Relaxed structures from a DFT study of gaseous [TaCl5]2; name: tantalum pentachloride dimer

They can include metastable forms and fragments. An ion may have rearranged or come apart. Learned potentials proposed many of the starting structures.

The neutral form of (TaCl5)2 (10 Cl and 2 Ta atoms, singlet), relaxed in ωB97X-D3(BJ):
12
pbc="F F F"
Ta -1.729 -0.441 0.803
Cl -0.749 0.858 -1.144
Cl -3.803 0.166 0.142
Cl -1.388 1.481 2.019
Cl -2.184 -1.692 2.629
Cl -1.644 -2.254 -0.608
Ta 1.729 0.441 -0.803
Cl 0.749 -0.854 1.147
Cl 3.803 -0.17 -0.144
Cl 1.383 -1.481 -2.016
Cl 2.184 1.689 -2.631
Cl 1.648 2.256 0.607

The cation of (TaCl5)2 (10 Cl and 2 Ta atoms, charge +1, doublet), relaxed in ωB97X-D3(BJ):
12
pbc="F F F"
Ta 0.864 1.494 0.875
Cl 2.099 2.118 -0.884
Cl -0.076 3.451 1.382
Cl 1.327 -0.905 0.282
Cl 2.456 1.379 2.431
Cl -0.71 0.37 2.46
Ta -0.703 -1.419 -1.112
Cl 0.475 -0.896 -2.943
Cl -0.211 -3.587 -0.961
Cl -1.046 1.037 -0.696
Cl -2.746 -1.517 -2
Cl -1.729 -1.525 1.165

The anion of (TaCl5)2 (10 Cl and 2 Ta atoms, charge -1, doublet), relaxed in ωB97X-D3(BJ):
12
pbc="F F F"
Ta -1.675 -0.324 0.751
Cl -0.764 0.878 -1.187
Cl -3.789 0.336 0.109
Cl -1.402 1.599 2.008
Cl -2.31 -1.517 2.62
Cl -1.813 -2.221 -0.569
Ta 1.759 0.341 -0.788
Cl 0.663 -0.9 1.231
Cl 3.917 -0.316 -0.151
Cl 1.292 -1.629 -1.959
Cl 2.424 1.546 -2.685
Cl 1.698 2.208 0.62
